Relaxed crystal structures

Ge5Te6 (P-31c), relaxed in r2SCAN:
{"group": "P-31c", "cell": {"a": 7.214, "c": 15.29}, "sites": [["Ge", "4f", "1/3", "2/3", 1.0108], ["Ge", "2c", "1/3", "2/3", 0.25], ["Ge", "4e", 0, 0, 0.0803], ["Te", "12i", 0.3462, -0.003, 0.1262]]}
